Relaxed structures: Fm-3m CoSi2(111) on P-4m2 AlGaAs2(112) [zincblende (110)]

11 cells of CoSi2(111) on 3 of AlGaAs2(112), with [2-31] along [20-1]; the film is strained by +3.8% and −2.5% in the plane and +0.0% along its normal. The learned potential PET-MAD placed the film on the substrate, for up to three pairs of terminations. DFT then relaxed up to 6 Å on each side of the interface, with the rest of the substrate held and the rest of the film rigid, and the same atoms of each slab alone.

The interface (33 Al, 66 As, 44 Co, 33 Ga and 88 Si atoms), relaxed in r2SCAN+rVV10:
264
Lattice="5.6511 8.0066 0 -11.3021 8.0066 0 0 0 46.08" pbc="T T F"
As -1.607 1.961 6.796
As -7.23 5.956 6.805
As -1.579 5.956 6.805
As 4.072 5.956 6.805
As -7.258 9.968 6.796
As -1.607 9.968 6.796
Ga -0.419 3.949 7.481
Al -6.07 7.971 7.47
Al -0.419 7.971 7.47
Al 5.232 7.971 7.47
Ga -6.07 11.956 7.481
Ga -0.419 11.956 7.481
Al -2.811 5.964 8.929
Al 2.84 5.964 8.929
Al -2.811 13.971 8.929
As -9.885 7.957 9.04
As -4.234 7.957 9.04
As 1.417 7.957 9.04
Ga -8.463 9.955 8.954
Ga -2.812 9.955 8.954
Ga 2.84 9.955 8.954
As -4.227 3.96 9.054
As 1.424 3.96 9.054
As -4.227 11.967 9.054
As -1.431 1.963 11.022
Al -0.01 3.962 11.05
As -7.097 5.951 11.003
As -1.446 5.951 11.003
Ga -5.672 7.954 11.048
Ga -0.021 7.954 11.048
As -7.082 9.97 11.022
As -1.431 9.97 11.022
Al -5.661 11.969 11.05
Al -0.01 11.969 11.05
As -7.097 13.958 11.003
Ga -5.672 15.961 11.048
As -4.238 3.95 13.028
As 1.413 3.95 13.028
Ga -2.826 5.953 13.031
Ga 2.825 5.953 13.031
As -9.889 7.957 13.033
As -4.238 7.957 13.033
As 1.413 7.957 13.033
Al -8.477 9.957 13.031
Al -2.826 9.957 13.031
Al 2.826 9.957 13.031
As -4.238 11.956 13.028
Ga -2.825 13.96 13.031
As -1.413 1.955 15.03
Ga 0 3.959 15.032
As -7.064 5.963 15.034
As -1.413 5.963 15.034
Al -5.651 7.962 15.032
Al 0 7.962 15.032
As -7.064 9.962 15.03
As -1.413 9.962 15.03
Ga -5.651 11.966 15.032
Ga 0 11.966 15.032
As -7.064 13.969 15.034
Al -5.651 15.969 15.032
As -4.238 3.969 17.036
As 1.413 3.969 17.036
Al -2.826 5.968 17.034
Al 2.826 5.968 17.034
As -9.889 7.968 17.032
As -4.238 7.968 17.032
As 1.413 7.968 17.032
Ga -8.477 9.971 17.034
Ga -2.825 9.971 17.034
Ga 2.826 9.971 17.034
As -4.238 11.975 17.036
Al -2.825 13.975 17.034
As -1.413 1.974 19.038
Al 0 3.974 19.035
As -7.064 5.973 19.033
As -1.413 5.973 19.033
Ga -5.651 7.977 19.035
Ga 0 7.977 19.035
As -7.064 9.981 19.038
As -1.413 9.981 19.038
Al -5.651 11.98 19.035
Al 0 11.98 19.035
As -7.064 13.98 19.033
Ga -5.651 15.984 19.035
As -4.238 3.979 21.035
As 1.413 3.979 21.035
Ga -2.826 5.983 21.037
Ga 2.825 5.983 21.037
As -9.889 7.987 21.039
As -4.238 7.987 21.039
As 1.413 7.987 21.039
Al -8.477 9.986 21.037
Al -2.825 9.986 21.037
Al 2.826 9.986 21.037
As -4.238 11.986 21.035
Ga -2.826 13.989 21.037
As -1.39 1.993 23.043
As -7.075 5.941 23.008
As -1.39 5.953 23.044
Al -5.703 7.951 22.989
Al 5.649 8.004 23.03
As -7.046 9.993 22.998
As -1.391 9.956 23.022
Ga -5.684 12.011 22.994
Ga 0.048 3.986 23.064
As 4.232 6.015 23.057
Al 0.028 7.959 23.077
Ga 0.016 11.957 23.064
As -4.244 7.887 24.914
Ga -2.976 9.94 24.865
Al -2.924 13.936 24.929
As 1.508 4.035 25.049
Al -2.886 5.891 24.968
As -9.821 8.024 24.969
Ga -8.43 10.016 25.001
Ga 2.852 9.975 25.04
As -4.328 11.958 24.993
As -4.275 3.878 25.124
Al 2.911 6.042 25.132
As 1.423 7.979 25.115
As -6.968 5.833 26.692
As -6.844 9.848 26.873
As -1.571 5.928 27.034
Ga -5.499 7.748 27.004
As -1.782 9.834 26.989
As -1.315 2.067 27.067
Al 0.226 4.177 27.111
Ga -0.019 8.015 27.112
Al -0.093 11.756 27.144
Al -5.605 11.996 27.097
As -6.821 14.148 27.092
Ga -10.797 8.366 27.152
Si -3.355 3.971 28.929
Si -3.859 7.612 28.872
Si -7.552 8.974 28.942
Si -7.985 12.664 28.855
Si 0.293 2.446 29.024
Si -6.979 5.44 29.011
Si -0.134 6.134 29.01
Si 2.838 8.306 28.988
Si -4.255 11.227 28.951
Si -0.597 9.811 29.079
Si -4.864 14.746 29.076
Co -6.578 10.969 29.346
Co -1.95 2.279 29.41
Co 1.154 4.397 29.386
Co -2.385 5.918 29.357
Co -9.725 8.734 29.429
Co -2.812 9.529 29.355
Co 4.19 6.611 29.494
Co 0.707 8.083 29.468
Co 0.193 11.779 29.521
Co -6.019 7.399 29.567
Co -3.492 13.14 29.665
Si -0.587 0.537 30.338
Si -1.052 4.213 30.312
Si -4.584 5.731 30.297
Si 2.053 6.347 30.321
Si -8.241 7.107 30.334
Si -1.518 7.851 30.31
Si -5.083 9.341 30.259
Si 1.576 10.061 30.342
Si -8.746 10.708 30.264
Si -2.029 11.493 30.321
Si -5.73 12.859 30.327
Si -1.917 2.263 31.814
Si 1.163 4.429 31.793
Si -2.424 5.914 31.778
Si 4.236 6.605 31.832
Si -6.02 7.377 31.849
Si 0.67 8.085 31.827
Si -9.649 8.791 31.803
Si -2.92 9.546 31.767
Si -6.556 10.969 31.774
Si 0.155 11.752 31.852
Si -3.462 13.178 31.904
Co -1.026 4.226 32.546
Co -1.536 7.866 32.545
Co -5.112 9.346 32.525
Co -8.737 10.75 32.522
Co -0.532 0.576 32.568
Co -4.599 5.704 32.564
Co 2.047 6.38 32.569
Co -8.221 7.152 32.578
Co 1.553 10.048 32.58
Co -2.046 11.499 32.568
Co -5.678 12.928 32.567
Si 0.373 2.54 33.326
Si -3.213 4.011 33.331
Si -6.8 5.464 33.333
Si -0.146 6.182 33.328
Si -3.72 7.665 33.329
Si 2.936 8.352 33.334
Si -7.302 9.106 33.334
Si -0.642 9.822 33.328
Si -7.86 12.707 33.335
Si -4.779 14.909 33.333
Si -4.232 11.276 33.35
Si -0.481 0.595 34.861
Si -0.995 4.234 34.861
Si -4.591 5.69 34.861
Si 2.087 6.417 34.861
Si -8.188 7.145 34.861
Si -1.509 7.873 34.861
Si -5.105 9.329 34.861
Si 1.573 10.057 34.861
Si -8.701 10.785 34.861
Si -2.023 11.513 34.861
Si -5.619 12.968 34.861
Co 0.417 2.56 35.629
Co -3.18 4.016 35.629
Co -6.776 5.471 35.629
Co -0.097 6.199 35.629
Co -3.693 7.655 35.629
Co 2.985 8.383 35.629
Co -7.29 9.111 35.629
Co -0.611 9.839 35.629
Co -4.207 11.294 35.629
Co -7.803 12.75 35.629
Co -4.721 14.934 35.629
Si -1.772 2.337 36.401
Si 1.31 4.52 36.401
Si -2.286 5.976 36.401
Si 4.393 6.704 36.401
Si -5.882 7.432 36.401
Si 0.796 8.16 36.401
Si -9.478 8.887 36.401
Si -2.8 9.615 36.401
Si -6.396 11.071 36.401
Si 0.283 11.799 36.401
Si -3.313 13.255 36.401
Si 0.404 2.554 37.925
Si -3.192 4.01 37.925
Si -6.788 5.466 37.925
Si -0.11 6.194 37.925
Si -3.706 7.65 37.925
Si 2.973 8.377 37.925
Si -7.302 9.105 37.925
Si -0.624 9.833 37.925
Si -4.22 11.289 37.925
Si -7.816 12.745 37.925
Si -4.733 14.928 37.925
Co -1.795 2.328 38.695
Co 1.287 4.512 38.695
Co -2.309 5.968 38.695
Co 4.37 6.696 38.695
Co -5.905 7.423 38.695
Co 0.774 8.151 38.695
Co -9.501 8.879 38.695
Co -2.823 9.607 38.695
Co -6.419 11.063 38.695
Co 0.26 11.79 38.695
Co -3.336 13.246 38.695
Si -0.393 0.65 39.315
Si -0.907 4.289 39.315
Si -4.503 5.745 39.315
Si 2.175 6.473 39.315
Si -8.099 7.201 39.315
Si -1.421 7.929 39.315
Si -5.017 9.384 39.315
Si 1.662 10.112 39.315
Si -8.613 10.84 39.315
Si -1.934 11.568 39.315
Si -5.53 13.024 39.315

The strained slab of Fm-3m CoSi2(111) alone (44 Co and 88 Si atoms), relaxed in r2SCAN+rVV10:
132
Lattice="5.6511 8.0066 0 -11.3021 8.0066 0 0 0 24" pbc="T T F"
Si 0.249 2.479 6.783
Si -3.348 3.935 6.783
Si -6.944 5.391 6.783
Si -0.265 6.119 6.783
Si -3.861 7.574 6.783
Si 2.817 8.302 6.783
Si -7.457 9.03 6.783
Si -0.779 9.758 6.783
Si -4.375 11.214 6.783
Si -7.971 12.67 6.783
Si -4.889 14.853 6.783
Co -1.945 2.253 7.43
Co 1.137 4.437 7.43
Co -2.459 5.893 7.43
Co 4.22 6.621 7.43
Co -6.055 7.349 7.43
Co 0.623 8.076 7.43
Co -9.651 8.804 7.43
Co -2.973 9.532 7.43
Co -6.569 10.988 7.43
Co 0.11 11.716 7.43
Co -3.486 13.171 7.43
Si -0.54 0.571 8.176
Si -1.054 4.21 8.176
Si -4.65 5.666 8.176
Si 2.029 6.394 8.176
Si -8.246 7.122 8.176
Si -1.567 7.85 8.176
Si -5.163 9.305 8.176
Si 1.515 10.033 8.176
Si -8.759 10.761 8.176
Si -2.081 11.489 8.176
Si -5.677 12.945 8.176
Si -1.942 2.256 9.708
Si 1.14 4.439 9.708
Si -2.456 5.895 9.708
Si 4.222 6.623 9.708
Si -6.052 7.351 9.708
Si 0.626 8.079 9.708
Si -9.649 8.807 9.708
Si -2.97 9.534 9.708
Si -6.566 10.99 9.708
Si 0.112 11.718 9.708
Si -3.484 13.174 9.708
Co -0.533 0.575 10.477
Co -1.046 4.215 10.477
Co -4.643 5.67 10.477
Co 2.036 6.398 10.477
Co -8.239 7.126 10.477
Co -1.56 7.854 10.477
Co -5.156 9.31 10.477
Co 1.522 10.037 10.477
Co -8.752 10.765 10.477
Co -2.074 11.493 10.477
Co -5.67 12.949 10.477
Si 0.365 2.539 11.213
Si -3.231 3.995 11.213
Si -6.827 5.45 11.213
Si -0.149 6.178 11.213
Si -3.745 7.634 11.213
Si 2.934 8.362 11.213
Si -7.341 9.09 11.213
Si -0.662 9.818 11.213
Si -4.258 11.274 11.213
Si -7.855 12.729 11.213
Si -4.772 14.913 11.213
Si -0.489 0.577 12.762
Si -1.003 4.216 12.762
Si -4.599 5.672 12.762
Si 2.08 6.4 12.762
Si -8.195 7.128 12.762
Si -1.516 7.855 12.762
Si -5.113 9.311 12.762
Si 1.566 10.039 12.762
Si -8.709 10.767 12.762
Si -2.03 11.495 12.762
Si -5.626 12.95 12.762
Co 0.409 2.542 13.53
Co -3.187 3.998 13.53
Co -6.783 5.454 13.53
Co -0.105 6.181 13.53
Co -3.701 7.637 13.53
Co 2.978 8.365 13.53
Co -7.297 9.093 13.53
Co -0.618 9.821 13.53
Co -4.215 11.277 13.53
Co -7.811 12.732 13.53
Co -4.728 14.916 13.53
Si -1.78 2.319 14.303
Si 1.303 4.502 14.303
Si -2.293 5.958 14.303
Si 4.385 6.686 14.303
Si -5.89 7.414 14.303
Si 0.789 8.142 14.303
Si -9.486 8.87 14.303
Si -2.807 9.597 14.303
Si -6.403 11.053 14.303
Si 0.275 11.781 14.303
Si -3.321 13.237 14.303
Si 0.396 2.537 15.827
Si -3.2 3.992 15.827
Si -6.796 5.448 15.827
Si -0.117 6.176 15.827
Si -3.713 7.632 15.827
Si 2.965 8.36 15.827
Si -7.31 9.087 15.827
Si -0.631 9.815 15.827
Si -4.227 11.271 15.827
Si -7.823 12.727 15.827
Si -4.741 14.91 15.827
Co -1.803 2.31 16.596
Co 1.28 4.494 16.596
Co -2.316 5.95 16.596
Co 4.362 6.678 16.596
Co -5.913 7.405 16.596
Co 0.766 8.133 16.596
Co -9.509 8.861 16.596
Co -2.83 9.589 16.596
Co -6.426 11.045 16.596
Co 0.252 11.773 16.596
Co -3.344 13.228 16.596
Si -0.401 0.632 17.216
Si -0.914 4.271 17.216
Si -4.511 5.727 17.216
Si 2.168 6.455 17.216
Si -8.107 7.183 17.216
Si -1.428 7.911 17.216
Si -5.024 9.367 17.216
Si 1.654 10.095 17.216
Si -8.62 10.822 17.216
Si -1.942 11.55 17.216
Si -5.538 13.006 17.216
